Relaxed crystal structures

CsCuCdS2 (I-4m2), relaxed in r2SCAN:
{"group": "I-4m2", "cell": {"a": 4.149, "c": 14.438}, "sites": [["Cs", "2a", 0, 0, 0], ["Cu", "2c", 0, 0.5, 0.25], ["Cd", "2d", 0, 0.5, 0.75], ["S", "4e", 0, 0, 0.3508]]}

CuIrS4 (P21/c), no spin, relaxed in r2SCAN:
{"group": "P2_1/c", "cell": {"a": 5.796, "b": 5.717, "c": 5.707, "beta": 91.02}, "sites": [["Cu", "2a", 0, 0, 0], ["Ir", "2d", 0.5, 0, 0.5], ["S", "4e", 0.397, 0.3842, 0.3833], ["S", "4e", 0.1093, 0.6009, 0.8953]]}

BaAg2S2 (I4/mmm), relaxed in r2SCAN:
{"group": "I4/mmm", "cell": {"a": 4.074, "c": 13.706}, "sites": [["Ag", "4d", 0, 0.5, 0.25], ["Ba", "2a", 0, 0, 0], ["S", "4e", 0, 0, 0.3774]]}

LiTl2CuS2 (P-4m2), relaxed in r2SCAN:
{"group": "P-4m2", "cell": {"a": 3.93, "c": 8.39}, "sites": [["Cu", "1a", 0, 0, 0], ["Li", "1b", 0.5, 0.5, 0], ["S", "2g", 0, 0.5, 0.163], ["Tl", "2g", 0, 0.5, 0.6687]]}

NaTl2CuS2 (P-4m2), relaxed in r2SCAN:
{"group": "P-4m2", "cell": {"a": 4.188, "c": 7.87}, "sites": [["Cu", "1a", 0, 0, 0], ["Na", "1b", 0.5, 0.5, 0], ["S", "2g", 0, 0.5, 0.185], ["Tl", "2g", 0, 0.5, 0.6594]]}
